Relaxed structures from a DFT study of these cases:
- bis(acetylacetonato)dicarbonylruthenium adsorbed on methylated amorphous SiO2 (a model of SiOCH), with 2.8 Si-CH3 and 1.4 OH per nm²
- the reaction O-H* + Ru(acac)2(CO)2 → O-Ru(acac)(CO)2* + Hacac (Ru(acac)2(CO)2 = bis(acetylacetonato)dicarbonylruthenium) on methylated amorphous SiO2 (a model of SiOCH), with 2.8 Si-CH3 and 1.4 OH per nm²
- the reaction Ru(acac)2(CO)2 → Ru(acac)2(CO)* + CO (Ru(acac)2(CO)2 = bis(acetylacetonato)dicarbonylruthenium) on methylated amorphous SiO2 (a model of SiOCH), with 2.8 Si-CH3 and 1.4 OH per nm²

They can include metastable forms and reference structures, such as a clean host or a free molecule. Learned potentials proposed many of the starting structures, and made any amorphous part.

A slab (C11H26O60RuSi29), relaxed in r2SCAN+rVV10 with the first 34 atoms held:
127
Lattice="12.0481 0 0 -0.1842 12.0409 0 0 0 35" pbc="T T F"
H 6.495 8.504 6
H 1.397 2.37 6.221
H 5.891 4.253 6.189
H 11.44 11.547 6.236
O 0.269 11.59 6.618
O 0.771 2.226 6.933
O 8.161 3.645 7.092
H 10.634 4.226 7.212
Si 6.606 3.958 7.436
Si 6.571 8.685 7.449
Si 0.771 0.764 7.654
O 7.192 10.182 7.744
H 2.94 4.14 7.884
Si 9.444 3.98 8.027
O 5.941 2.668 8.148
O 7.549 7.546 8.092
O 5.076 8.57 8.086
O 2.237 0.405 8.21
O 6.488 5.182 8.481
O 9.145 0.083 8.704
O 11.695 0.874 8.784
O 9.067 5.368 8.81
O 3.884 10.753 8.875
O 9.703 2.679 8.951
Si 7.654 6.183 8.968
Si 7.948 10.878 9
Si 3.326 0.06 9.346
Si 10.2 1.178 9.301
Si 4.285 9.267 9.312
O 8.806 9.659 9.647
O 2.968 8.441 9.835
O 6.863 11.426 10.101
O 5.329 9.28 10.562
O 2.308 11.819 10.685
Si 3.019 4.297 9.328
O 3.022 5.893 9.457
O 4.472 1.163 9.659
Si 5.365 2.511 9.667
O 4.386 3.744 9.991
O 1.804 3.603 10.147
O 7.31 6.459 10.518
Si 2.85 7.02 10.57
O 6.536 2.61 10.801
O 10.324 1.091 10.904
Si 9.198 9.488 11.217
O 1.4 6.785 11.264
O 11.726 3.265 11.526
O 10.661 10.058 11.516
O 4.133 7.026 11.578
Si 1.296 3.315 11.66
O 9.024 7.969 11.717
Si 7.089 11.468 11.713
O 9.029 3.166 11.834
Si 10.457 2.348 11.919
Si 4.97 8.393 11.913
Si 7.582 2.41 12.026
Si 7.681 7.09 11.951
Si 1.999 0.295 12.133
O 7.934 0.842 12.08
O 8.153 10.337 12.098
O 1.967 1.93 12.207
O 0.31 11.841 12.354
O 6.408 7.954 12.516
O 1.684 4.579 12.636
Si 1.15 6.124 12.729
O 5.849 11.261 12.729
Si 11.388 10.656 12.833
O 3.975 9.237 12.863
O 8.018 5.968 13.041
O 11.69 6.117 13.34
O 2.739 11.611 13.253
O 10.721 1.877 13.421
O 0.197 9.388 13.369
O 7.071 2.771 13.519
O 1.908 7.197 13.706
H 9.211 3.861 13.844
Si 3.354 10.274 13.943
O 10.354 11.32 13.904
Si 1.111 8.485 14.35
Si 5.969 11.243 14.39
Si 10.344 0.789 14.569
Si 8.488 5.793 14.589
H 7.145 9.138 14.646
O 9.111 4.286 14.705
H 8.295 10.467 14.749
O 6.236 0.72 14.903
O 8.788 1.118 14.94
Si 7.349 1.9 14.91
Si 11.31 6.443 14.924
O 2.263 9.492 14.872
O 4.537 10.7 14.938
O 9.726 6.802 14.967
C 7.295 10.147 15.032
H 6.198 5.606 15.439
O 0.084 7.798 15.404
H 11.465 4.098 15.656
C 7.092 6.158 15.727
H 6.859 7.224 15.674
O 11.332 0.97 15.795
C 11.831 5.057 16.021
H 0.874 5.022 16.074
H 7.228 10.12 16.123
H 6.027 3.41 16.252
C 6.962 2.871 16.415
H 7.732 3.575 16.709
H 7.329 5.921 16.764
H 9.75 8.689 16.807
H 11.454 5.206 17.037
H 3.377 11.063 17.066
H 6.795 2.173 17.236
O 1.27 0.009 17.412
H 2.965 9.417 17.603
C 1.343 10.833 17.665
Ru 11.472 0.823 17.77
C 10.133 8.81 17.824
C 2.791 10.477 17.77
H 0.721 8.823 17.941
C 0.366 9.84 17.862
C 11.036 10.006 17.855
O 10.37 11.111 17.868
H 10.671 7.904 18.094
C 9.902 1.715 18.23
H 9.285 8.962 18.49
O 8.987 2.268 18.641
H 3.123 10.733 18.781
C 11.897 0.814 19.585
O 0.124 0.823 20.699

A slab (C11H26O60RuSi29), relaxed in r2SCAN+rVV10 with the first 34 atoms held:
127
Lattice="12.0481 0 0 -0.1842 12.0409 0 0 0 35" pbc="T T F"
H 6.495 8.504 6
H 1.397 2.37 6.221
H 5.891 4.253 6.189
H 11.44 11.547 6.236
O 0.269 11.59 6.618
O 0.771 2.226 6.933
O 8.161 3.645 7.092
H 10.634 4.226 7.212
Si 6.606 3.958 7.436
Si 6.571 8.685 7.449
Si 0.771 0.764 7.654
O 7.192 10.182 7.744
H 2.94 4.14 7.884
Si 9.444 3.98 8.027
O 5.941 2.668 8.148
O 7.549 7.546 8.092
O 5.076 8.57 8.086
O 2.237 0.405 8.21
O 6.488 5.182 8.481
O 9.145 0.083 8.704
O 11.695 0.874 8.784
O 9.067 5.368 8.81
O 3.884 10.753 8.875
O 9.703 2.679 8.951
Si 7.654 6.183 8.968
Si 7.948 10.878 9
Si 3.326 0.06 9.346
Si 10.2 1.178 9.301
Si 4.285 9.267 9.312
O 8.806 9.659 9.647
O 2.968 8.441 9.835
O 6.863 11.426 10.101
O 5.329 9.28 10.562
O 2.308 11.819 10.685
Si 3.012 4.297 9.332
O 3.01 5.892 9.472
O 4.475 1.163 9.663
Si 5.368 2.515 9.672
O 4.38 3.743 9.99
O 1.796 3.603 10.152
O 7.304 6.465 10.516
Si 2.85 7.024 10.582
O 6.534 2.632 10.818
O 10.327 1.083 10.902
Si 9.205 9.478 11.21
O 1.411 6.798 11.299
O 10.69 10.013 11.461
O 11.727 3.252 11.555
O 4.135 7.034 11.586
Si 1.296 3.316 11.67
O 9.018 7.966 11.72
Si 7.098 11.467 11.713
Si 10.47 2.317 11.942
O 9.047 3.151 11.873
Si 4.969 8.403 11.918
Si 7.585 2.411 12.04
Si 7.673 7.092 11.952
Si 2.001 0.3 12.128
O 7.937 0.846 12.053
O 8.181 10.35 12.095
O 1.975 1.932 12.209
O 0.313 11.832 12.322
O 6.408 7.968 12.518
O 1.691 4.576 12.646
O 5.867 11.272 12.743
Si 1.166 6.121 12.759
Si 11.437 10.598 12.766
O 3.975 9.252 12.869
O 7.995 5.964 13.037
O 0.301 9.356 13.263
O 2.733 11.627 13.263
O 10.756 1.792 13.423
O 11.707 6.135 13.364
O 7.089 2.744 13.55
H 9.236 3.889 13.739
O 1.944 7.169 13.753
Si 3.354 10.291 13.949
O 10.405 11.201 13.871
Si 1.141 8.48 14.336
Si 5.969 11.246 14.407
Si 10.361 0.67 14.532
O 9.192 4.288 14.618
Si 8.511 5.772 14.572
H 7.04 9.099 14.695
H 8.266 10.36 14.714
O 8.785 0.956 14.817
O 6.236 0.723 14.946
Si 7.418 1.837 14.908
Si 11.302 6.491 14.94
O 9.712 6.819 14.949
O 2.26 9.515 14.884
O 4.527 10.725 14.946
C 7.26 10.11 15.042
H 6.246 5.455 15.448
O 0.057 7.877 15.374
C 7.118 6.041 15.739
H 6.837 7.097 15.72
O 11.27 0.827 15.816
H 3.98 1.759 15.849
H 11.466 4.179 15.783
H 0.891 5.114 16.098
C 11.846 5.156 16.081
H 7.234 10.111 16.134
C 7.326 2.751 16.498
H 6.433 3.372 16.566
O 1.675 0.71 16.73
H 8.204 3.366 16.67
H 7.387 5.789 16.765
C 3.776 1.712 16.922
O 9.788 9.424 17.015
C 10.605 10.223 16.957
Ru -0.072 11.49 16.972
H 11.512 5.363 17.1
C 2.865 0.557 17.181
H 3.275 2.639 17.204
H 7.271 1.999 17.29
H 4.722 1.613 17.447
H 3.345 8.406 17.517
O 1.207 10.084 17.722
C 3.16 11.452 17.812
C 2.448 10.261 17.966
H 4.203 11.443 18.094
C 3.166 9.021 18.404
C 11.328 12.009 18.552
H 4.125 9.247 18.866
H 2.541 8.445 19.085
O 11.094 0.324 19.564

A slab (C15H34O61RuSi29), relaxed in r2SCAN+rVV10 with the first 34 atoms held:
140
Lattice="12.0481 0 0 -0.1842 12.0409 0 0 0 35" pbc="T T F"
H 6.495 8.504 6
H 1.397 2.37 6.221
H 5.891 4.253 6.189
H 11.44 11.547 6.236
O 0.269 11.59 6.618
O 0.771 2.226 6.933
O 8.161 3.645 7.092
H 10.634 4.226 7.212
Si 6.606 3.958 7.436
Si 6.571 8.685 7.449
Si 0.771 0.764 7.654
O 7.192 10.182 7.744
H 2.94 4.14 7.884
Si 9.444 3.98 8.027
O 5.941 2.668 8.148
O 7.549 7.546 8.092
O 5.076 8.57 8.086
O 2.237 0.405 8.21
O 6.488 5.182 8.481
O 9.145 0.083 8.704
O 11.695 0.874 8.784
O 9.067 5.368 8.81
O 3.884 10.753 8.875
O 9.703 2.679 8.951
Si 7.654 6.183 8.968
Si 7.948 10.878 9
Si 3.326 0.06 9.346
Si 10.2 1.178 9.301
Si 4.285 9.267 9.312
O 8.806 9.659 9.647
O 2.968 8.441 9.835
O 6.863 11.426 10.101
O 5.329 9.28 10.562
O 2.308 11.819 10.685
Si 3.014 4.296 9.333
O 2.998 5.891 9.471
O 4.473 1.165 9.663
Si 5.37 2.515 9.673
O 4.385 3.747 9.99
O 1.804 3.596 10.159
O 7.293 6.465 10.514
Si 2.845 7.024 10.582
O 6.538 2.628 10.817
O 10.324 1.085 10.904
Si 9.207 9.47 11.212
O 1.41 6.799 11.307
O 10.702 9.968 11.488
O 11.731 3.253 11.556
O 4.133 7.029 11.58
Si 1.301 3.314 11.675
O 9 7.961 11.722
Si 7.103 11.468 11.708
Si 10.473 2.32 11.943
O 9.05 3.151 11.878
Si 4.952 8.406 11.919
Si 7.585 2.413 12.044
Si 7.652 7.091 11.952
Si 1.988 0.294 12.124
O 7.937 0.847 12.066
O 8.195 10.361 12.09
O 1.972 1.927 12.222
O 0.29 11.845 12.297
O 6.392 7.973 12.52
O 1.693 4.574 12.654
O 5.86 11.259 12.714
Si 1.163 6.121 12.767
Si 11.449 10.598 12.774
O 3.928 9.233 12.864
O 7.966 5.958 13.035
O 2.702 11.591 13.245
O 0.365 9.401 13.288
O 10.771 1.8 13.429
O 11.699 6.12 13.361
O 7.094 2.756 13.551
H 9.21 3.894 13.751
O 1.934 7.172 13.764
O 10.398 11.205 13.861
Si 3.346 10.29 13.952
Si 1.136 8.475 14.366
Si 5.979 11.241 14.378
Si 10.354 0.664 14.513
O 9.171 4.296 14.629
Si 8.478 5.777 14.573
H 7.051 9.098 14.64
H 8.272 10.366 14.677
O 8.806 0.997 14.847
O 6.246 0.716 14.908
Si 7.407 1.847 14.914
Si 11.27 6.485 14.928
O 9.683 6.83 14.929
O 4.548 10.708 14.903
O 2.291 9.48 14.962
C 7.269 10.105 15.001
H 3.184 2.197 15.121
H 1.444 2.418 15.304
O 0.024 7.865 15.355
H 6.217 5.462 15.455
C 7.09 6.049 15.743
H 6.804 7.104 15.729
O 11.279 0.799 15.818
H 11.44 4.179 15.791
C 2.386 2.335 15.853
O 2.396 0.018 16.142
C 11.792 5.164 16.094
H 7.219 10.1 16.091
H 0.835 5.149 16.157
H 11.518 12.025 16.168
H 9.553 9.796 16.325
H 2.547 3.253 16.413
C 7.251 2.745 16.503
H 6.337 3.339 16.54
C 2.309 1.133 16.745
H 8.104 3.383 16.715
H 7.358 5.795 16.768
O 0.061 10.474 16.849
H 11.409 5.375 17.096
Ru 2.135 10.294 17.126
H 7.177 1.984 17.285
C 9.831 10.131 17.326
H 9.684 11.212 17.364
C 11.269 9.778 17.533
C 3.919 10.235 17.479
O 5.032 10.204 17.795
O 1.881 8.47 18.018
H 9.176 9.643 18.045
C 2.119 1.297 18.126
C 11.579 8.706 18.364
H 2.056 2.317 18.479
C 0.782 8.086 18.52
H 1.369 6.051 18.757
H 10.746 8.241 18.873
O 1.781 11.076 18.922
C 1.929 0.302 19.091
C 0.879 6.831 19.342
H -0.092 6.477 19.681
H 1.513 7.025 20.21
C 1.639 0.699 20.511
H 1.601 1.778 20.635
H 0.686 0.265 20.817
H 2.407 0.284 21.165

A slab (C15H34O61RuSi29), relaxed in r2SCAN+rVV10 with the first 34 atoms held:
140
Lattice="12.0481 0 0 -0.1842 12.0409 0 0 0 35" pbc="T T F"
H 6.495 8.504 6
H 1.397 2.37 6.221
H 5.891 4.253 6.189
H 11.44 11.547 6.236
O 0.269 11.59 6.618
O 0.771 2.226 6.933
O 8.161 3.645 7.092
H 10.634 4.226 7.212
Si 6.606 3.958 7.436
Si 6.571 8.685 7.449
Si 0.771 0.764 7.654
O 7.192 10.182 7.744
H 2.94 4.14 7.884
Si 9.444 3.98 8.027
O 5.941 2.668 8.148
O 7.549 7.546 8.092
O 5.076 8.57 8.086
O 2.237 0.405 8.21
O 6.488 5.182 8.481
O 9.145 0.083 8.704
O 11.695 0.874 8.784
O 9.067 5.368 8.81
O 3.884 10.753 8.875
O 9.703 2.679 8.951
Si 7.654 6.183 8.968
Si 7.948 10.878 9
Si 3.326 0.06 9.346
Si 10.2 1.178 9.301
Si 4.285 9.267 9.312
O 8.806 9.659 9.647
O 2.968 8.441 9.835
O 6.863 11.426 10.101
O 5.329 9.28 10.562
O 2.308 11.819 10.685
Si 3.015 4.296 9.332
O 3.002 5.892 9.47
O 4.473 1.165 9.662
Si 5.37 2.515 9.673
O 4.386 3.747 9.99
O 1.804 3.598 10.158
O 7.292 6.465 10.513
Si 2.846 7.024 10.58
O 6.536 2.625 10.819
O 10.324 1.085 10.904
Si 9.206 9.469 11.212
O 1.409 6.798 11.302
O 10.7 9.971 11.488
O 11.729 3.255 11.551
O 4.132 7.029 11.581
Si 1.299 3.316 11.673
O 8.999 7.959 11.722
Si 7.103 11.467 11.708
Si 10.472 2.322 11.94
O 9.048 3.151 11.877
Si 4.951 8.406 11.919
Si 7.585 2.41 12.045
Si 7.65 7.09 11.952
Si 1.988 0.296 12.124
O 7.939 0.845 12.067
O 8.194 10.358 12.091
O 1.97 1.929 12.219
O 0.29 11.847 12.295
O 6.391 7.972 12.52
O 1.689 4.576 12.652
O 5.861 11.258 12.716
Si 1.16 6.123 12.762
Si 11.448 10.6 12.773
O 3.927 9.235 12.863
O 7.962 5.956 13.034
O 2.7 11.594 13.248
O 0.364 9.403 13.284
O 10.77 1.804 13.426
O 11.695 6.126 13.351
O 7.095 2.748 13.554
H 9.21 3.891 13.751
O 1.931 7.173 13.759
O 10.401 11.209 13.864
Si 3.345 10.292 13.952
Si 1.132 8.474 14.362
Si 5.982 11.233 14.38
Si 10.363 0.67 14.513
O 9.168 4.294 14.629
Si 8.475 5.774 14.572
H 7.038 9.084 14.634
H 8.271 10.338 14.668
O 6.256 0.706 14.915
O 8.814 0.996 14.854
Si 7.413 1.841 14.917
Si 11.267 6.486 14.92
O 9.68 6.827 14.925
O 4.547 10.706 14.904
O 2.288 9.48 14.958
C 7.267 10.087 14.997
H 3.229 2.197 15.205
H 1.488 2.416 15.39
O 0.02 7.865 15.351
H 6.216 5.456 15.459
C 7.088 6.046 15.743
H 6.8 7.1 15.728
O 11.3 0.814 15.808
H 11.461 4.171 15.751
C 2.43 2.321 15.938
C 11.795 5.156 16.075
H 7.221 10.078 16.087
O 2.428 -0.001 16.179
H 11.718 0 16.169
H 0.837 5.156 16.152
H 9.524 10.139 16.403
C 7.253 2.743 16.506
H 2.592 3.228 16.518
H 6.338 3.334 16.54
H 8.104 3.384 16.716
C 2.349 1.101 16.806
H 7.36 5.794 16.769
O 0.064 10.501 16.86
H 11.396 5.342 17.075
Ru 2.135 10.257 17.125
H 7.182 1.984 17.289
C 9.841 10.299 17.434
C 3.917 10.149 17.474
C 11.258 9.838 17.56
H 9.769 11.37 17.633
O 5.03 10.091 17.787
O 1.829 8.424 17.982
H 9.166 9.756 18.093
C 2.164 1.238 18.191
C 11.539 8.733 18.357
C 0.722 8.066 18.484
H 2.115 2.251 18.566
H 1.331 6.038 18.731
H 10.699 8.293 18.876
O 1.798 11.005 18.939
C 1.967 0.227 19.136
C 0.786 6.798 19.29
H 11.848 6.424 19.557
H 1.352 6.992 20.205
C 1.695 0.597 20.566
H 1.68 1.673 20.716
H 0.736 0.174 20.87
H 2.46 0.151 21.205

A slab (C11H26O60RuSi29), relaxed in r2SCAN+rVV10 with the first 34 atoms held:
127
Lattice="12.0481 0 0 -0.1842 12.0409 0 0 0 35" pbc="T T F"
H 6.495 8.504 6
H 1.397 2.37 6.221
H 5.891 4.253 6.189
H 11.44 11.547 6.236
O 0.269 11.59 6.618
O 0.771 2.226 6.933
O 8.161 3.645 7.092
H 10.634 4.226 7.212
Si 6.606 3.958 7.436
Si 6.571 8.685 7.449
Si 0.771 0.764 7.654
O 7.192 10.182 7.744
H 2.94 4.14 7.884
Si 9.444 3.98 8.027
O 5.941 2.668 8.148
O 7.549 7.546 8.092
O 5.076 8.57 8.086
O 2.237 0.405 8.21
O 6.488 5.182 8.481
O 9.145 0.083 8.704
O 11.695 0.874 8.784
O 9.067 5.368 8.81
O 3.884 10.753 8.875
O 9.703 2.679 8.951
Si 7.654 6.183 8.968
Si 7.948 10.878 9
Si 3.326 0.06 9.346
Si 10.2 1.178 9.301
Si 4.285 9.267 9.312
O 8.806 9.659 9.647
O 2.968 8.441 9.835
O 6.863 11.426 10.101
O 5.329 9.28 10.562
O 2.308 11.819 10.685
Si 3.018 4.299 9.331
O 3.032 5.894 9.466
O 4.476 1.16 9.662
Si 5.37 2.511 9.672
O 4.38 3.737 9.994
O 1.794 3.618 10.153
O 7.307 6.461 10.518
Si 2.856 7.023 10.576
O 6.535 2.623 10.819
O 10.318 1.078 10.904
Si 9.211 9.473 11.205
O 1.408 6.793 11.271
O 10.7 10.005 11.429
O 11.719 3.244 11.546
O 4.133 7.036 11.59
Si 1.286 3.32 11.664
O 9.023 7.961 11.721
Si 7.099 11.459 11.714
Si 10.465 2.31 11.946
O 9.043 3.145 11.879
Si 4.97 8.405 11.921
Si 7.581 2.406 12.046
Si 7.677 7.087 11.954
Si 2.001 0.304 12.129
O 7.93 0.84 12.075
O 8.183 10.342 12.088
O 1.977 1.942 12.208
O 0.308 11.851 12.312
O 6.409 7.961 12.519
O 1.657 4.585 12.647
Si 1.138 6.14 12.734
Si 11.429 10.611 12.738
O 5.87 11.253 12.745
O 3.979 9.256 12.87
O 8.004 5.957 13.039
O 0.3 9.38 13.243
O 11.668 6.175 13.312
O 2.736 11.633 13.26
O 10.755 1.801 13.435
O 7.083 2.754 13.553
O 1.913 7.179 13.734
H 9.242 3.863 13.769
O 10.338 11.215 13.779
Si 3.352 10.293 13.953
Si 1.128 8.505 14.323
Si 5.97 11.239 14.41
Si 10.346 0.643 14.509
H 2.713 3.47 14.536
O 9.19 4.273 14.643
Si 8.506 5.758 14.577
H 7.053 9.101 14.719
H 8.275 10.365 14.716
O 6.238 0.721 14.93
O 8.801 1.01 14.869
Si 7.404 1.851 14.916
H 3.809 2.142 14.899
Si 11.299 6.518 14.9
O 2.263 9.51 14.876
O 4.526 10.729 14.949
O 9.704 6.803 14.968
C 7.272 10.117 15.053
C 3.335 3.036 15.318
O 0.033 7.902 15.349
H 6.244 5.412 15.433
H 4.117 3.735 15.609
H 11.574 4.195 15.658
C 7.098 6.023 15.728
H 6.791 7.07 15.686
O 11.287 0.578 15.775
H 0.982 5.173 15.93
C 11.937 5.172 15.978
H 7.251 10.132 16.146
O 1.381 2.066 16.175
C 2.491 2.626 16.48
C 7.233 2.756 16.505
H 6.293 3.305 16.552
H 8.053 3.437 16.705
H 7.359 5.792 16.761
H 11.653 5.339 17.018
H 7.208 1.998 17.293
Ru -0.021 1.318 17.442
C 2.959 2.817 17.784
C 10.95 2.669 17.903
H 3.903 3.329 17.899
O 10.227 3.508 18.222
C 10.901 0.276 18.488
C 2.368 2.301 18.938
O 1.272 1.644 19.001
O 10.029 11.664 19.128
H 4.026 2.94 20.165
C 3.048 2.476 20.263
H 3.148 1.505 20.749
H 2.418 3.093 20.907

A slab (C11H26O60RuSi29), relaxed in r2SCAN+rVV10 with the first 34 atoms held:
127
Lattice="12.0481 0 0 -0.1842 12.0409 0 0 0 35" pbc="T T F"
H 6.495 8.504 6
H 1.397 2.37 6.221
H 5.891 4.253 6.189
H 11.44 11.547 6.236
O 0.269 11.59 6.618
O 0.771 2.226 6.933
O 8.161 3.645 7.092
H 10.634 4.226 7.212
Si 6.606 3.958 7.436
Si 6.571 8.685 7.449
Si 0.771 0.764 7.654
O 7.192 10.182 7.744
H 2.94 4.14 7.884
Si 9.444 3.98 8.027
O 5.941 2.668 8.148
O 7.549 7.546 8.092
O 5.076 8.57 8.086
O 2.237 0.405 8.21
O 6.488 5.182 8.481
O 9.145 0.083 8.704
O 11.695 0.874 8.784
O 9.067 5.368 8.81
O 3.884 10.753 8.875
O 9.703 2.679 8.951
Si 7.654 6.183 8.968
Si 7.948 10.878 9
Si 3.326 0.06 9.346
Si 10.2 1.178 9.301
Si 4.285 9.267 9.312
O 8.806 9.659 9.647
O 2.968 8.441 9.835
O 6.863 11.426 10.101
O 5.329 9.28 10.562
O 2.308 11.819 10.685
Si 3.008 4.298 9.331
O 3.007 5.893 9.47
O 4.475 1.164 9.665
Si 5.366 2.518 9.671
O 4.376 3.743 9.99
O 1.793 3.604 10.153
O 7.307 6.468 10.516
Si 2.85 7.024 10.581
O 6.534 2.647 10.811
O 10.323 1.08 10.902
Si 9.209 9.485 11.21
O 1.412 6.796 11.299
O 10.691 10.027 11.463
O 11.725 3.246 11.554
O 4.138 7.031 11.582
Si 1.293 3.314 11.669
O 9.021 7.973 11.721
Si 7.097 11.467 11.713
Si 10.47 2.308 11.949
O 9.048 3.148 11.886
Si 4.97 8.401 11.916
O 7.92 0.854 12.044
Si 7.578 2.419 12.037
Si 7.677 7.097 11.952
Si 2.011 0.299 12.133
O 8.188 10.359 12.096
O 1.981 1.933 12.211
O 0.33 11.824 12.337
O 6.409 7.969 12.519
O 1.687 4.574 12.647
O 5.873 11.256 12.749
Si 1.163 6.123 12.759
Si 11.442 10.596 12.775
O 3.968 9.248 12.861
O 8.001 5.968 13.035
O 0.294 9.337 13.252
O 2.759 11.638 13.265
O 10.771 1.78 13.423
O 11.705 6.134 13.365
O 7.061 2.754 13.54
H 9.242 3.888 13.728
O 1.944 7.166 13.753
Si 3.359 10.286 13.947
O 10.43 11.204 13.892
H 3.853 2.448 14.302
Si 1.139 8.478 14.334
Si 5.976 11.24 14.412
Si 10.346 0.671 14.542
O 9.19 4.28 14.611
Si 8.513 5.766 14.57
H 7.053 9.104 14.747
H 8.282 10.364 14.715
O 8.758 0.952 14.754
O 6.216 0.725 14.933
Si 7.403 1.837 14.889
H 2.634 3.553 14.934
Si 11.304 6.489 14.944
O 2.249 9.525 14.873
O 4.54 10.695 14.947
O 9.712 6.811 14.958
C 7.281 10.124 15.063
C 3.437 2.877 15.219
H 6.246 5.429 15.426
O 0.06 7.872 15.377
H 4.239 3.419 15.719
H 11.51 4.164 15.741
C 7.11 6.022 15.73
H 6.817 7.074 15.714
O 11.128 0.856 15.889
O 1.685 1.453 15.87
C 2.914 1.766 16.071
H 0.89 5.14 16.139
C 11.847 5.145 16.076
H 7.271 10.154 16.155
C 7.346 2.728 16.495
H 6.478 3.38 16.593
H 8.246 3.313 16.665
H 7.372 5.766 16.757
Ru 0.633 0.051 16.88
C 3.771 1.109 16.95
H 4.781 1.482 17.019
H 11.466 5.315 17.086
H 7.283 1.965 17.276
C 11.504 10.627 17.47
C 3.325 11.916 17.548
O 2.203 11.302 17.554
H 4.535 10.193 17.733
O 10.876 9.74 17.827
C 4.434 11.165 18.218
H 5.38 11.698 18.159
C 0.219 0.831 18.431
H 4.176 10.985 19.263
O 12.004 1.352 19.422
